Relaxed crystal structures

SiCO4 (I-4), relaxed in r2SCAN:
{"group": "I-4", "cell": {"a": 4.356, "c": 6.552}, "sites": [["C", "2a", 0, 0, 0], ["Si", "2c", 0, 0.5, 0.25], ["O", "8g", 0.1452, 0.2189, 0.1183]]}

BPO4 (Cc), relaxed in r2SCAN:
{"group": "Cc", "cell": {"a": 4.394, "b": 7.892, "c": 7.459, "beta": 90.03}, "sites": [["P", "4a", 0, 0.1628, 0], ["B", "4a", -0.0007, 0.8364, 0.8739], ["O", "4a", 0.1219, 0.1508, 0.1918], ["O", "4a", 0.8613, 0.996, 0.9332], ["O", "4a", 0.2675, 0.2047, 0.8769], ["O", "4a", 0.7505, 0.2976, -0.0044]]}
